Orthorhombic K2Mg3GeP4 from first principles

This crystal was built from Rb2Mg3GeP4 (C222; itself a constructed crystal) by replacing Rb by K.

Method
We optimised the atoms and lattice with plane-wave r2SCAN in our DFT code, keeping the symmetry. We then ran G0W0@HSE06 (VASP) on the result. For comparison we relaxed it with PBEsol (our DFT code).

Computing times, on virtual CPUs of a shared AMD EPYC server
Method | k-points | One run
r2SCAN (our DFT code) | 5×5×5 | 66 s on 1 CPU
PBEsol (our DFT code) | 5×5×5 | 30 s on 1 CPU
rSCAN (GPAW) | 5×5×5 | not given
DD-r2SCANH (VASP) | 3×3×3 | not given
HSE06 (VASP) | 3×3×3 | not given
G0W0@HSE06 (VASP) | 3×3×2 | not given
evGW@r2SCAN (VASP) | 2×2×2 | not given
One run is the wall time to compute the 10-atom cell from scratch, at fixed geometry with those k-points, plus any analysis of its bands, orbitals and charges, which differs between methods. One run of DD-r2SCANH (VASP) leaves out the run for its permittivity.

The G0W0@HSE06 k-mesh misses a band edge, which was reached by a step of 0.31 eV along the r2SCAN bands. The formation energy's elemental references include orthorhombic P.

Properties
Property | r2SCAN | G0W0@HSE06 | PBEsol
Band gap (eV) | 1.12 | 2.14 | 0.76
Formation energy (eV/atom) | −0.634 | n/a | −0.500
Volume per atom (Å³) | 24.69 | n/a | 24.09
Mean static permittivity | 13.3 | n/a | n/a
Bulk modulus (GPa) | n/a | n/a | 26
Harmonic-mean electron mass (m_e) | 0.426 | n/a | 0.401

In r2SCAN the gap is indirect; the valence edge is mainly P p; the conduction edge is mainly P p and Ge s. evGW@r2SCAN tends to overestimate gaps. The self-consistent evGW@r2SCAN in the program VASP gives a band gap of 2.27 eV.

Stability
At 0 K, r2SCAN finds no imaginary vibration at the zone centre.

Structure
data_K2Mg3GeP4
_symmetry_space_group_name_H-M 'C222'
_symmetry_Int_Tables_number 21
_cell_length_a 5.944
_cell_length_b 13.947
_cell_length_c 5.958
_cell_angle_alpha 90
_cell_angle_beta 90
_cell_angle_gamma 90
loop_
_atom_site_label
_atom_site_fract_x
_atom_site_fract_y
_atom_site_fract_z
Mg1 0 0 0
Mg2 0 0.5 0
Mg3 0 0.5 0.5
P1 0.2312 0.1008 0.7317
Ge1 0 0 0.5
K1 0.25 0.25 0.2672